Relaxed structures: P4/mmm NbRu(101) on Pm-3m TbMg(110)

3 cells of NbRu(101) on 2 of TbMg(110), with [1-1-1] along [1-10]; the film is strained by +1.8% and −4.0% in the plane and +1.7% along its normal. The learned potential PET-MAD placed the film on the substrate, for up to three pairs of terminations. DFT then relaxed up to 6 Å on each side of the interface, with the rest of the substrate held and the rest of the film rigid, and the same atoms of each slab alone.

The interface (10 Mg, 18 Nb, 18 Ru and 10 Tb atoms), relaxed in r2SCAN+rVV10:
56
Lattice="0 5.3577 0 -7.577 0 0 0 0 38.4" pbc="T T F"
Mg -5.684 2.669 6.765
Mg -1.896 2.669 6.765
Tb -3.789 5.347 6.922
Tb -0.001 5.347 6.922
Tb -3.793 2.677 9.438
Tb -0.005 2.677 9.438
Mg -5.683 0 9.525
Mg -1.895 0 9.525
Tb -3.788 0 12.158
Tb 0 0 12.158
Mg -5.683 2.679 12.158
Mg -1.894 2.679 12.158
Mg -5.645 0.016 14.82
Tb -7.574 2.681 14.792
Mg -1.926 5.347 14.822
Tb -3.786 2.681 14.913
Tb -7.57 0 17.402
Tb -3.785 0.001 17.648
Mg -5.747 2.672 17.612
Mg -1.819 2.685 17.609
Nb -3.777 2.677 20.027
Nb -1.291 0.922 20.076
Nb -6.26 4.434 20.08
Ru -6.285 1.747 20.255
Ru -1.256 3.614 20.253
Ru -3.772 5.356 20.365
Ru -2.499 1.785 22.416
Nb -7.566 2.671 22.421
Ru -5.056 3.561 22.419
Ru -7.566 5.35 22.416
Nb -5.042 0.9 22.453
Nb -2.513 4.443 22.45
Ru -3.756 0.023 24.555
Ru -6.295 1.807 24.551
Ru -1.23 3.593 24.551
Nb -1.229 0.928 24.846
Nb -3.754 2.715 24.849
Nb -6.28 4.498 24.845
Ru -7.23 0.461 27.024
Nb -4.704 1.354 27.024
Ru -2.178 2.247 27.024
Nb -7.23 3.14 27.024
Ru -4.704 4.033 27.024
Nb -2.178 4.926 27.024
Nb -0.887 1.392 29.289
Nb -3.413 3.178 29.289
Nb -5.938 4.964 29.289
Ru -3.412 0.5 29.384
Ru -5.938 2.286 29.384
Ru -0.887 4.072 29.384
Ru -7.2 0.505 31.412
Ru -2.148 2.291 31.412
Ru -4.674 4.077 31.412
Nb -4.676 1.399 31.644
Nb -7.202 3.185 31.644
Nb -2.151 4.971 31.644

The strained slab of P4/mmm NbRu(101) alone (18 Nb and 18 Ru atoms), relaxed in r2SCAN+rVV10:
36
Lattice="0 5.3577 0 -7.577 0 0 0 0 25.6" pbc="T T F"
Nb -1.24 0.879 6.957
Nb -3.765 2.665 6.957
Nb -6.291 4.451 6.957
Ru -6.3 1.765 7.235
Ru -1.249 3.55 7.235
Ru -3.775 5.336 7.235
Ru -2.518 1.751 9.193
Ru -5.043 3.537 9.193
Ru -7.569 5.323 9.193
Nb -5.027 0.883 9.387
Nb -7.552 2.67 9.387
Nb -2.501 4.455 9.387
Nb -0.962 1.262 11.543
Nb -3.487 3.049 11.543
Nb -6.013 4.834 11.543
Ru -3.462 0.405 11.829
Ru -5.987 2.191 11.829
Ru -0.937 3.976 11.829
Ru -7.23 0.444 13.956
Nb -4.705 1.337 13.956
Ru -2.179 2.23 13.956
Nb -7.23 3.123 13.956
Ru -4.705 4.016 13.956
Nb -2.179 4.909 13.956
Nb -0.888 1.375 16.221
Nb -3.413 3.161 16.221
Nb -5.939 4.947 16.221
Ru -3.413 0.483 16.316
Ru -5.939 2.269 16.316
Ru -0.887 4.054 16.316
Ru -7.2 0.488 18.344
Ru -2.149 2.274 18.344
Ru -4.675 4.06 18.344
Nb -4.677 1.382 18.576
Nb -7.203 3.167 18.576
Nb -2.151 4.953 18.576
